Relaxed structures from a DFT study of Pt on W's site in free-standing monolayer 2H-WSe2

They can include metastable forms and reference structures, such as a clean host or a free molecule. Learned potentials proposed many of the starting structures, and made any amorphous part.

A slab (PtSe72W35, charge -2, net moment 2 μB), relaxed in HSE06:
108
Lattice="19.7233 0 0 -9.8616 17.0809 0 0 0 19" pbc="T T F"
Se 8.079 16.016 7.652
Se 4.835 16.09 7.74
Se 13.161 1.896 7.839
Se -1.623 4.847 7.84
Se 4.914 10.42 7.834
Se 8.206 10.405 7.836
Se 6.538 13.231 7.783
Se 9.892 13.219 7.806
Se -0.019 13.287 7.849
Se 3.252 13.261 7.82
Se 1.615 16.128 7.841
Se 6.552 1.898 7.904
Se 9.854 1.896 7.861
Se 16.52 1.895 7.896
Se 4.916 4.733 7.906
Se 8.211 4.733 7.874
Se 11.514 4.736 7.858
Se 14.818 4.745 7.858
Se 1.649 4.792 7.911
Se -3.285 7.617 7.865
Se 0.005 7.621 7.886
Se 3.285 7.603 7.874
Se 6.566 7.572 7.863
Se 9.865 7.574 7.851
Se 13.158 7.581 7.851
Se -4.925 10.441 7.853
Se 1.628 10.442 7.852
Se 11.524 10.415 7.853
Se -1.648 10.452 7.857
Se -6.545 13.279 7.854
Se -3.295 13.293 7.88
Se -4.939 16.134 7.899
Se -1.659 16.135 7.872
Se 3.252 1.89 7.987
Se -0.036 1.958 8.057
Se -8.301 16.098 8.066
W 8.227 14.145 9.394
W 4.902 14.227 9.448
W 6.475 16.941 9.397
W 8.225 2.841 9.538
W 11.515 2.833 9.51
W 14.801 2.836 9.5
W -3.274 5.73 9.532
W 6.574 5.691 9.54
W 9.868 5.685 9.519
W 13.165 5.687 9.513
W 8.218 8.521 9.509
W 11.512 8.519 9.51
W -4.936 8.55 9.516
W -1.647 8.574 9.531
W 1.649 8.573 9.535
W 4.932 8.551 9.521
W -6.554 11.384 9.519
W -3.287 11.384 9.526
W -0.006 11.399 9.518
W 3.279 11.382 9.5
W 6.548 11.369 9.485
W 9.852 11.355 9.492
W -1.639 14.235 9.529
W 1.632 14.226 9.499
W -0.004 17.079 9.519
W 3.278 17.059 9.485
W 4.935 2.853 9.586
W 1.654 2.997 9.646
W -1.663 3.083 9.59
W 3.292 5.741 9.564
W -0.005 5.754 9.572
W 11.515 14.064 9.554
W -4.926 14.233 9.557
W -6.504 17.017 9.63
W -3.279 17.07 9.557
Pt 0.586 0.395 9.803
Se 8.367 16.205 10.856
Se 16.468 1.802 11.093
Se 3.294 13.287 11.144
Se 6.579 13.302 11.103
Se 6.597 1.896 11.217
Se 9.882 1.892 11.184
Se 13.17 1.876 11.157
Se 8.232 4.744 11.19
Se 11.52 4.732 11.169
Se 14.802 4.725 11.172
Se 4.942 4.769 11.221
Se -3.302 7.628 11.186
Se 3.301 7.646 11.205
Se 6.58 7.6 11.183
Se 9.866 7.584 11.173
Se 13.151 7.581 11.175
Se 0 7.662 11.207
Se -4.931 10.433 11.185
Se 8.201 10.425 11.153
Se 11.5 10.421 11.162
Se -1.643 10.461 11.192
Se 1.646 10.471 11.183
Se 4.93 10.457 11.17
Se -6.546 13.23 11.234
Se 9.793 13.238 11.152
Se -3.272 13.274 11.193
Se 0.01 13.291 11.182
Se -1.619 16.125 11.198
Se 1.652 16.123 11.161
Se 4.92 16.089 11.151
Se 3.307 1.908 11.26
Se -0.037 2.165 11.348
Se -1.667 4.894 11.291
Se 1.666 4.881 11.274
Se -8.11 15.973 11.31
Se -4.862 16.1 11.261

A slab (PtSe72W35, charge -2), relaxed in HSE06:
108
Lattice="19.7233 0 0 -9.8616 17.0809 0 0 0 19" pbc="T T F"
Se 8.111 16.071 7.666
Se 13.126 1.903 7.838
Se 16.413 1.954 7.826
Se 9.859 7.584 7.85
Se 13.151 7.593 7.849
Se 4.922 10.429 7.837
Se 8.21 10.417 7.837
Se 9.899 13.238 7.824
Se -0.003 13.283 7.85
Se 3.276 13.279 7.826
Se 6.56 13.258 7.784
Se 1.631 16.13 7.837
Se 4.899 16.134 7.784
Se 6.544 1.891 7.9
Se 9.841 1.896 7.858
Se 4.908 4.723 7.9
Se 8.201 4.735 7.869
Se 11.497 4.747 7.85
Se -1.632 4.797 7.857
Se 1.637 4.757 7.902
Se 14.793 4.768 7.857
Se -3.282 7.607 7.856
Se 0.002 7.598 7.882
Se 3.282 7.591 7.872
Se 6.562 7.575 7.858
Se -4.915 10.435 7.855
Se -1.637 10.443 7.857
Se 1.64 10.437 7.85
Se 11.526 10.427 7.856
Se -6.525 13.27 7.856
Se -3.28 13.284 7.881
Se -4.924 16.121 7.9
Se -1.647 16.129 7.871
Se 3.236 1.87 7.992
Se -0.077 1.883 8.083
Se -8.272 16.076 8.082
W 16.392 0.041 9.403
W 8.232 14.176 9.402
W 8.211 2.841 9.534
W 11.49 2.848 9.507
W 14.768 2.851 9.499
W -3.275 5.727 9.524
W 6.565 5.691 9.534
W 9.856 5.691 9.514
W 13.141 5.701 9.51
W -4.929 8.542 9.514
W 4.93 8.549 9.517
W 8.211 8.527 9.506
W 11.507 8.53 9.51
W -1.647 8.559 9.526
W 1.647 8.56 9.529
W -6.54 11.381 9.523
W -3.274 11.376 9.526
W 0.007 11.392 9.516
W 3.288 11.389 9.499
W 6.558 11.386 9.486
W 9.853 11.364 9.497
W -1.625 14.229 9.529
W 1.644 14.235 9.499
W 4.937 14.239 9.453
W 0.006 17.077 9.517
W 3.278 17.068 9.487
W 4.925 2.844 9.583
W 1.614 2.969 9.641
W 17.937 2.982 9.571
W 0 5.721 9.563
W 3.282 5.719 9.557
W 11.548 14.046 9.569
W -4.908 14.222 9.562
W -6.484 16.995 9.64
W -3.269 17.065 9.556
Pt 0.608 0.353 9.828
Se 8.419 16.247 10.868
Se 3.313 13.301 11.141
Se 6.596 13.318 11.112
Se 4.969 16.134 11.113
Se 6.59 1.892 11.214
Se 9.868 1.894 11.179
Se 13.133 1.888 11.156
Se 16.372 1.86 11.156
Se 8.22 4.747 11.185
Se 11.502 4.743 11.17
Se 14.781 4.749 11.166
Se 4.933 4.762 11.214
Se -3.296 7.614 11.185
Se -0.002 7.635 11.197
Se 3.297 7.631 11.196
Se 6.573 7.6 11.179
Se 9.858 7.591 11.17
Se 13.145 7.59 11.173
Se -4.917 10.422 11.184
Se -1.629 10.448 11.188
Se 8.201 10.431 11.154
Se 11.503 10.427 11.164
Se 1.656 10.462 11.179
Se 4.935 10.46 11.165
Se -6.517 13.215 11.249
Se 9.798 13.249 11.155
Se -3.252 13.263 11.196
Se 0.026 13.286 11.179
Se -1.606 16.121 11.195
Se 1.663 16.126 11.165
Se 3.293 1.902 11.258
Se -0.079 2.128 11.334
Se -1.676 4.832 11.252
Se 1.655 4.851 11.269
Se -8.06 15.95 11.332
Se -4.835 16.089 11.268

A slab (PtSe72W35, charge +2), relaxed in HSE06:
108
Lattice="19.7233 0 0 -9.8616 17.0809 0 0 0 19" pbc="T T F"
Se -0.002 2.189 7.641
Se 16.443 1.855 7.848
Se -1.675 4.87 7.779
Se 1.675 4.866 7.78
Se 0.001 7.651 7.846
Se 3.28 1.854 7.851
Se 6.578 1.887 7.869
Se 9.862 1.894 7.869
Se 13.147 1.888 7.868
Se 4.943 4.747 7.852
Se 8.223 4.741 7.874
Se 11.502 4.742 7.873
Se 14.781 4.749 7.852
Se -3.303 7.626 7.865
Se 3.305 7.625 7.864
Se 6.586 7.596 7.881
Se 9.863 7.591 7.892
Se 13.139 7.596 7.882
Se -4.937 10.441 7.901
Se 4.939 10.441 7.9
Se 8.228 10.437 7.922
Se 11.498 10.437 7.922
Se -1.647 10.459 7.881
Se 1.649 10.459 7.88
Se -6.57 13.263 7.931
Se -3.286 13.278 7.907
Se 0.001 13.289 7.888
Se 3.289 13.279 7.906
Se 6.574 13.265 7.93
Se -4.904 16.089 7.896
Se -1.641 16.127 7.889
Se 1.643 16.127 7.888
Se 4.906 16.089 7.893
Se 9.863 13.288 7.993
Se -8.207 16.125 8.038
Se 8.212 16.129 8.039
W -1.635 2.967 9.384
W 1.636 2.964 9.39
W 9.863 0.009 9.544
W 4.924 2.847 9.513
W 8.218 2.839 9.535
W 11.506 2.839 9.534
W 14.801 2.849 9.511
W -3.295 5.712 9.509
W 0 5.728 9.473
W 3.296 5.712 9.509
W 6.572 5.69 9.533
W 9.862 5.685 9.542
W 13.152 5.69 9.533
W 4.939 8.536 9.548
W 14.786 8.536 9.549
W -1.646 8.555 9.53
W 1.648 8.555 9.53
W 6.575 0 9.552
W 13.151 0 9.551
W 8.218 8.526 9.564
W 11.506 8.526 9.565
W -3.283 11.38 9.563
W 0.001 11.391 9.551
W 3.286 11.38 9.562
W 6.57 11.365 9.586
W 9.863 11.36 9.608
W 13.156 11.364 9.587
W -4.918 14.215 9.588
W -1.635 14.232 9.559
W 1.638 14.233 9.558
W 4.922 14.216 9.587
W -6.49 17.041 9.59
W 6.489 17.042 9.589
W -8.15 14.179 9.655
W 8.154 14.18 9.654
Pt 9.866 16.584 9.835
Se 0 1.863 10.945
Se 3.221 1.932 11.14
Se 16.504 1.932 11.137
Se -1.628 4.765 11.143
Se 1.629 4.766 11.144
Se 6.56 1.913 11.196
Se 9.863 1.904 11.206
Se 13.165 1.913 11.195
Se 4.92 4.739 11.182
Se 8.214 4.736 11.199
Se 11.511 4.736 11.199
Se 14.804 4.739 11.183
Se -3.281 7.587 11.196
Se 0.001 7.591 11.177
Se 3.283 7.587 11.195
Se 6.57 7.569 11.215
Se 9.862 7.566 11.222
Se 13.155 7.569 11.216
Se -4.912 10.409 11.233
Se -1.634 10.429 11.215
Se 1.637 10.429 11.215
Se 4.914 10.409 11.232
Se -3.258 13.269 11.234
Se 0.002 13.282 11.223
Se 3.261 13.27 11.233
Se -1.631 16.14 11.213
Se 1.634 16.14 11.212
Se 8.209 10.399 11.252
Se 11.516 10.399 11.252
Se -6.51 13.216 11.288
Se 6.513 13.218 11.287
Se 9.863 13.235 11.294
Se -4.863 16.115 11.26
Se 4.865 16.115 11.26
Se -8.041 16.04 11.359
Se 8.046 16.043 11.355

A slab (PtSe72W35, charge +1, net moment 1 μB), relaxed in HSE06:
108
Lattice="19.7233 0 0 -9.8616 17.0809 0 0 0 19" pbc="T T F"
Se -7.979 15.994 7.628
Se -6.483 13.192 7.737
Se 6.532 13.247 7.749
Se 9.866 13.246 7.742
Se 8.089 16.108 7.714
Se 6.548 1.907 7.831
Se 9.849 1.903 7.826
Se 13.139 1.915 7.836
Se 4.907 4.732 7.844
Se 8.201 4.737 7.83
Se 11.495 4.742 7.829
Se 14.785 4.758 7.845
Se -3.28 7.586 7.83
Se 3.278 7.585 7.835
Se 6.561 7.572 7.816
Se 9.853 7.571 7.809
Se 13.148 7.575 7.816
Se -4.901 10.4 7.797
Se -1.625 10.423 7.816
Se 1.644 10.429 7.817
Se 4.92 10.421 7.803
Se 8.207 10.41 7.783
Se 11.515 10.402 7.777
Se -3.241 13.259 7.792
Se 0.013 13.28 7.809
Se 3.275 13.28 7.805
Se -4.846 16.103 7.776
Se -1.624 16.133 7.816
Se 1.635 16.14 7.817
Se 4.879 16.133 7.77
Se 3.201 1.916 7.888
Se 16.443 1.965 7.872
Se 1.616 4.744 7.889
Se -1.641 4.756 7.885
Se -0.001 7.584 7.852
Se -0.037 1.812 8.088
Pt 9.979 16.531 9.2
W 16.326 0.031 9.448
W 6.574 11.385 9.446
W 9.867 11.366 9.422
W 13.166 11.351 9.442
W -8.115 14.164 9.368
W -4.897 14.196 9.438
W 4.937 14.234 9.447
W 8.166 14.212 9.383
W -6.5 17.015 9.431
W 9.862 0.005 9.486
W 13.142 -0.001 9.481
W 4.907 2.837 9.511
W 8.202 2.839 9.492
W 11.487 2.848 9.494
W 14.768 2.868 9.515
W -3.303 5.721 9.518
W 3.286 5.706 9.516
W 6.56 5.687 9.494
W 9.849 5.688 9.486
W 13.134 5.697 9.496
W -1.646 8.548 9.499
W 4.934 8.54 9.481
W 8.211 8.531 9.466
W 11.5 8.532 9.465
W 14.79 8.532 9.48
W 1.645 8.551 9.499
W -3.273 11.374 9.467
W 0.009 11.389 9.48
W 3.29 11.385 9.47
W -1.627 14.227 9.472
W 1.644 14.238 9.474
W -3.275 17.075 9.476
W -1.696 2.937 9.625
W 1.591 2.925 9.634
W -0.007 5.72 9.552
Se 9.875 13.299 11.031
Se -8.153 16.072 11.016
Se 8.266 16.209 10.956
Se 6.577 7.596 11.145
Se 9.854 7.596 11.135
Se 13.133 7.601 11.145
Se -4.927 10.433 11.129
Se 4.944 10.449 11.129
Se 8.228 10.447 11.106
Se 11.498 10.44 11.107
Se -1.639 10.451 11.148
Se 1.654 10.456 11.149
Se -6.546 13.243 11.097
Se -3.272 13.27 11.125
Se 0.01 13.286 11.141
Se 3.301 13.288 11.122
Se 6.592 13.292 11.103
Se -4.894 16.08 11.121
Se -1.636 16.122 11.142
Se 1.642 16.129 11.145
Se 4.916 16.108 11.145
Se 3.262 1.836 11.163
Se 6.563 1.883 11.156
Se 9.847 1.895 11.157
Se 13.121 1.893 11.159
Se 16.385 1.892 11.19
Se 4.928 4.738 11.171
Se 8.208 4.741 11.153
Se 11.487 4.747 11.156
Se -1.684 4.845 11.237
Se 1.661 4.839 11.234
Se 14.765 4.766 11.175
Se -3.302 7.622 11.166
Se -0.001 7.638 11.181
Se 3.299 7.618 11.162
Se -0.032 2.145 11.372

A slab (PtSe72W35, charge +1, net moment 1 μB), relaxed in HSE06:
108
Lattice="19.7233 0 0 -9.8616 17.0809 0 0 0 19" pbc="T T F"
Se -0.033 2.145 7.628
Se 3.262 1.838 7.837
Se 6.563 1.885 7.843
Se 9.847 1.897 7.842
Se 13.121 1.895 7.84
Se 16.385 1.894 7.808
Se 4.928 4.74 7.829
Se 8.208 4.743 7.847
Se 11.486 4.749 7.843
Se -1.684 4.846 7.761
Se 1.66 4.841 7.765
Se 14.765 4.769 7.823
Se -3.302 7.624 7.832
Se -0.001 7.64 7.818
Se 3.299 7.62 7.837
Se 6.577 7.597 7.854
Se 9.853 7.598 7.864
Se 13.133 7.604 7.854
Se -4.928 10.435 7.871
Se 8.228 10.449 7.893
Se 11.498 10.442 7.892
Se -1.639 10.454 7.852
Se 1.654 10.458 7.85
Se 4.944 10.451 7.87
Se -6.546 13.245 7.902
Se -3.272 13.271 7.875
Se 0.01 13.288 7.858
Se 3.3 13.29 7.877
Se 6.592 13.294 7.896
Se -4.894 16.082 7.879
Se -1.636 16.123 7.858
Se 1.641 16.131 7.854
Se 4.916 16.11 7.853
Se 9.875 13.301 7.968
Se -8.153 16.074 7.984
Se 8.267 16.211 8.043
W -1.697 2.938 9.373
W 1.591 2.927 9.365
W -0.007 5.722 9.447
W 9.862 0.006 9.513
W 13.142 0.001 9.517
W 16.326 0.034 9.549
W 4.907 2.839 9.489
W 8.202 2.841 9.507
W 11.486 2.849 9.504
W 14.768 2.87 9.482
W -3.304 5.723 9.48
W 3.286 5.708 9.483
W 6.56 5.689 9.505
W 9.849 5.69 9.513
W 13.133 5.699 9.503
W 4.934 8.542 9.518
W 8.21 8.533 9.534
W 11.499 8.534 9.535
W 14.79 8.534 9.519
W -1.646 8.55 9.5
W 1.645 8.553 9.5
W -3.274 11.376 9.533
W 0.009 11.39 9.519
W 3.29 11.387 9.529
W -1.627 14.229 9.528
W 1.644 14.239 9.525
W -3.275 17.077 9.524
W 6.574 11.387 9.553
W 9.867 11.368 9.578
W 13.166 11.353 9.558
W -8.116 14.166 9.632
W -4.897 14.197 9.561
W 4.937 14.236 9.551
W 8.166 14.215 9.616
W -6.5 17.016 9.569
Pt 9.98 16.534 9.8
Se -0.038 1.812 10.909
Se 3.2 1.918 11.111
Se 16.442 1.967 11.126
Se 1.616 4.746 11.109
Se -1.642 4.757 11.113
Se -0.001 7.586 11.147
Se 6.548 1.909 11.169
Se 9.849 1.905 11.173
Se 13.139 1.917 11.162
Se 4.907 4.734 11.155
Se 8.201 4.739 11.169
Se 11.495 4.743 11.17
Se 14.785 4.759 11.153
Se -3.281 7.587 11.168
Se 3.278 7.587 11.164
Se 6.561 7.574 11.183
Se 9.853 7.573 11.19
Se 13.148 7.576 11.183
Se -4.902 10.402 11.203
Se -1.625 10.425 11.183
Se 1.644 10.431 11.182
Se 4.92 10.423 11.196
Se 8.207 10.412 11.217
Se 11.515 10.403 11.222
Se 6.532 13.25 11.25
Se -3.241 13.26 11.208
Se 0.013 13.281 11.19
Se 3.276 13.282 11.194
Se -4.846 16.105 11.224
Se -1.624 16.135 11.184
Se 1.636 16.142 11.182
Se 4.879 16.135 11.228
Se -6.484 13.193 11.263
Se 9.865 13.249 11.258
Se 8.088 16.111 11.285
Se -7.979 15.996 11.372

A slab (PtSe72W35), relaxed in HSE06:
108
Lattice="19.7233 0 0 -9.8616 17.0809 0 0 0 19" pbc="T T F"
Se -0.058 2.103 7.629
Se 3.254 1.828 7.825
Se 6.556 1.883 7.827
Se 9.841 1.897 7.824
Se 13.109 1.899 7.822
Se 16.344 1.923 7.764
Se 4.92 4.734 7.811
Se 8.202 4.742 7.829
Se -1.69 4.818 7.755
Se 1.651 4.817 7.752
Se 11.479 4.752 7.822
Se 14.756 4.781 7.804
Se -3.298 7.62 7.809
Se -0.002 7.629 7.798
Se 3.295 7.613 7.819
Se 6.573 7.597 7.836
Se 9.85 7.6 7.845
Se 13.131 7.608 7.835
Se -4.919 10.429 7.849
Se -1.632 10.449 7.831
Se 1.659 10.455 7.829
Se 4.947 10.454 7.85
Se 0.018 13.287 7.837
Se -1.63 16.121 7.837
Se 1.647 16.132 7.831
Se 4.933 16.128 7.835
Se 11.5 10.445 7.872
Se 8.23 10.454 7.873
Se -6.529 13.233 7.881
Se -3.261 13.266 7.853
Se 3.309 13.297 7.855
Se 6.601 13.306 7.87
Se -4.884 16.076 7.863
Se 9.883 13.31 7.951
Se -8.117 16.044 7.952
Se 8.301 16.256 8.043
W 1.563 2.897 9.352
W 17.975 2.892 9.367
W -0.008 5.714 9.428
W 9.866 0.003 9.493
W 13.143 -0.001 9.494
W 16.335 0.109 9.515
W 4.898 2.835 9.472
W 8.196 2.84 9.488
W 11.476 2.855 9.484
W 14.755 2.881 9.462
W -3.306 5.729 9.46
W 3.28 5.7 9.464
W 6.554 5.687 9.486
W 9.844 5.692 9.493
W 13.123 5.705 9.482
W -4.927 8.532 9.497
W -1.644 8.545 9.479
W 1.643 8.55 9.479
W 4.931 8.543 9.496
W 8.207 8.537 9.512
W 11.497 8.538 9.514
W -6.547 11.345 9.537
W -3.265 11.372 9.511
W 0.016 11.388 9.497
W 3.293 11.391 9.506
W 6.578 11.396 9.529
W -4.883 14.187 9.542
W -1.619 14.225 9.507
W 1.65 14.243 9.503
W 4.949 14.242 9.527
W -3.266 17.072 9.504
W 9.869 11.372 9.556
W -8.089 14.155 9.614
W 8.166 14.234 9.589
W -6.493 17.01 9.551
Pt 10.026 16.48 9.77
Se -0.067 1.763 10.871
Se 3.192 1.906 11.094
Se 6.543 1.905 11.149
Se 13.128 1.919 11.138
Se 16.402 1.992 11.131
Se -1.651 4.741 11.085
Se 1.608 4.729 11.088
Se 4.9 4.731 11.136
Se 8.196 4.738 11.149
Se 14.775 4.771 11.131
Se -3.277 7.585 11.149
Se -0.001 7.578 11.126
Se 3.274 7.583 11.141
Se 9.844 1.904 11.152
Se 11.488 4.747 11.15
Se 6.557 7.575 11.161
Se 9.849 7.577 11.167
Se 13.147 7.581 11.16
Se -4.892 10.396 11.181
Se -1.617 10.421 11.16
Se 1.65 10.43 11.159
Se 4.924 10.429 11.171
Se 8.207 10.419 11.193
Se 11.516 10.407 11.2
Se -6.465 13.179 11.245
Se -3.228 13.254 11.188
Se 0.023 13.28 11.167
Se 3.287 13.29 11.168
Se 6.542 13.264 11.225
Se 9.868 13.258 11.23
Se -4.835 16.098 11.201
Se -1.616 16.131 11.163
Se 1.645 16.143 11.16
Se 8.109 16.146 11.244
Se 4.907 16.155 11.193
Se -7.941 15.97 11.371

A slab (PtSe72W35, charge +2), relaxed in rev-vdW-DF2:
108
Lattice="19.8263 0 0 -9.9132 17.1701 0 0 0 19" pbc="T T F"
Se 0 2.18 7.631
Se 3.299 1.869 7.818
Se 6.612 1.9 7.841
Se 9.913 1.906 7.839
Se 13.214 1.9 7.841
Se 16.527 1.869 7.817
Se 4.968 4.774 7.826
Se 8.265 4.768 7.845
Se 11.561 4.768 7.845
Se 14.858 4.774 7.825
Se -1.684 4.885 7.759
Se 1.684 4.884 7.759
Se -3.32 7.664 7.837
Se 0 7.685 7.82
Se 3.32 7.663 7.837
Se 6.62 7.637 7.852
Se 9.913 7.633 7.863
Se 13.207 7.637 7.852
Se -4.965 10.496 7.872
Se -1.657 10.512 7.852
Se 1.657 10.512 7.852
Se 4.965 10.496 7.871
Se 8.27 10.494 7.89
Se 11.556 10.494 7.891
Se -6.608 13.336 7.9
Se 3.305 13.35 7.876
Se 6.609 13.336 7.9
Se -3.305 13.35 7.877
Se 0 13.359 7.859
Se -4.933 16.177 7.868
Se -1.651 16.214 7.859
Se 1.651 16.213 7.859
Se 4.933 16.176 7.867
Se 9.913 13.361 7.961
Se -8.249 16.216 8.005
Se 8.249 16.216 8.005
W -1.649 2.964 9.383
W 1.649 2.964 9.385
W 6.609 0.004 9.542
W 9.913 0.012 9.535
W 13.217 0.004 9.542
W 4.945 2.862 9.506
W 8.262 2.856 9.526
W 11.565 2.856 9.526
W 14.881 2.862 9.505
W -3.316 5.742 9.503
W 3.316 5.742 9.504
W 6.607 5.722 9.525
W 9.913 5.717 9.533
W 13.22 5.722 9.524
W 0 5.754 9.468
W -1.656 8.599 9.522
W 1.656 8.599 9.522
W 4.965 8.58 9.54
W 14.861 8.58 9.54
W 0 11.451 9.541
W -1.645 14.309 9.549
W 1.645 14.309 9.548
W 8.261 8.573 9.555
W 11.566 8.573 9.555
W -3.302 11.441 9.553
W 3.302 11.441 9.553
W 6.606 11.426 9.576
W 9.913 11.422 9.597
W 13.22 11.426 9.576
W -8.198 14.257 9.643
W -4.948 14.29 9.577
W 4.948 14.29 9.577
W 8.198 14.257 9.642
W -6.526 17.148 9.58
W 6.526 17.147 9.579
Pt 9.913 16.677 9.825
Se 0 1.871 10.973
Se 3.242 1.943 11.16
Se 6.595 1.924 11.207
Se 9.913 1.916 11.218
Se 13.232 1.925 11.206
Se 16.585 1.943 11.158
Se -1.639 4.785 11.154
Se 1.639 4.786 11.155
Se 4.948 4.766 11.196
Se 8.257 4.763 11.21
Se 11.569 4.763 11.21
Se 14.879 4.766 11.195
Se -3.3 7.628 11.208
Se 0 7.629 11.189
Se 3.3 7.627 11.208
Se 6.605 7.611 11.227
Se 9.913 7.608 11.232
Se 13.222 7.611 11.227
Se -4.94 10.466 11.242
Se -1.645 10.485 11.226
Se 1.645 10.485 11.226
Se 4.94 10.466 11.241
Se -3.278 13.341 11.244
Se 3.278 13.341 11.243
Se 0 13.352 11.233
Se -1.641 16.226 11.223
Se 1.642 16.226 11.223
Se 8.252 10.457 11.262
Se 11.574 10.457 11.262
Se -6.55 13.289 11.297
Se 6.55 13.289 11.296
Se 9.913 13.309 11.302
Se -4.892 16.201 11.267
Se 4.892 16.201 11.266
Se -8.081 16.131 11.369
Se 8.08 16.13 11.368

A slab (PtSe72W35, charge +1, net moment 1 μB), relaxed in rev-vdW-DF2:
108
Lattice="19.8263 0 0 -9.9132 17.1701 0 0 0 19" pbc="T T F"
Se -0.025 2.136 7.622
Se -1.688 4.864 7.74
Se 1.674 4.862 7.744
Se 3.291 1.856 7.804
Se 6.603 1.898 7.818
Se 9.903 1.907 7.816
Se 13.197 1.905 7.816
Se 16.481 1.899 7.783
Se 4.958 4.768 7.803
Se 8.256 4.768 7.821
Se 11.552 4.772 7.819
Se 14.848 4.789 7.799
Se 6.614 7.636 7.829
Se 9.908 7.635 7.838
Se 13.205 7.641 7.828
Se -3.317 7.66 7.809
Se 0 7.676 7.794
Se 3.317 7.658 7.812
Se -4.954 10.489 7.844
Se -1.648 10.507 7.826
Se 1.662 10.51 7.826
Se 4.969 10.502 7.844
Se -3.292 13.343 7.848
Se 0.009 13.357 7.832
Se -4.924 16.17 7.85
Se -1.646 16.209 7.832
Se 1.652 16.216 7.831
Se 4.94 16.19 7.83
Se 8.272 10.5 7.866
Se 11.559 10.495 7.864
Se -6.586 13.318 7.872
Se 3.315 13.357 7.851
Se 6.623 13.355 7.87
Se 9.925 13.369 7.939
Se -8.203 16.17 7.954
Se 8.281 16.275 8.002
W -1.693 2.942 9.373
W 1.613 2.93 9.362
W -0.006 5.748 9.444
W 6.62 -0.001 9.516
W 9.913 0.009 9.508
W 13.216 0.001 9.513
W 16.412 0.034 9.544
W 4.937 2.858 9.483
W 8.252 2.856 9.501
W 11.551 2.862 9.5
W 14.855 2.881 9.479
W -3.318 5.747 9.477
W 3.309 5.739 9.48
W 6.599 5.719 9.5
W 9.905 5.719 9.507
W 13.208 5.727 9.498
W -1.653 8.593 9.496
W 1.655 8.595 9.496
W 4.96 8.584 9.513
W 8.257 8.577 9.527
W 11.563 8.576 9.528
W 14.868 8.578 9.513
W -3.293 11.436 9.526
W 0.007 11.45 9.514
W 3.307 11.444 9.524
W 6.609 11.439 9.546
W 13.232 11.414 9.55
W -1.637 14.305 9.521
W 1.651 14.313 9.52
W 4.961 14.306 9.546
W 9.918 11.425 9.569
W -8.162 14.245 9.62
W -4.931 14.275 9.552
W 8.204 14.282 9.609
W -6.532 17.13 9.557
Pt 10 16.596 9.786
Se -0.031 1.816 10.928
Se 3.231 1.93 11.131
Se 16.537 1.968 11.147
Se -1.647 4.777 11.129
Se 1.63 4.767 11.123
Se 6.588 1.92 11.181
Se 9.905 1.915 11.189
Se 13.214 1.926 11.178
Se 4.938 4.762 11.171
Se 8.249 4.763 11.184
Se 11.56 4.767 11.184
Se 14.867 4.78 11.17
Se -3.296 7.626 11.183
Se 0 7.623 11.162
Se 3.296 7.626 11.181
Se 6.599 7.613 11.198
Se 9.908 7.612 11.203
Se 13.22 7.615 11.198
Se -4.929 10.458 11.215
Se -1.636 10.48 11.197
Se 1.651 10.485 11.196
Se 4.945 10.474 11.211
Se 8.252 10.465 11.23
Se 11.576 10.458 11.234
Se -3.263 13.334 11.219
Se 3.29 13.349 11.209
Se 0.01 13.351 11.204
Se -4.88 16.193 11.234
Se -1.635 16.221 11.197
Se 1.645 16.227 11.195
Se 4.905 16.214 11.242
Se -6.525 13.268 11.274
Se 6.564 13.31 11.263
Se 9.919 13.318 11.268
Se 8.107 16.178 11.312
Se -8.03 16.093 11.378
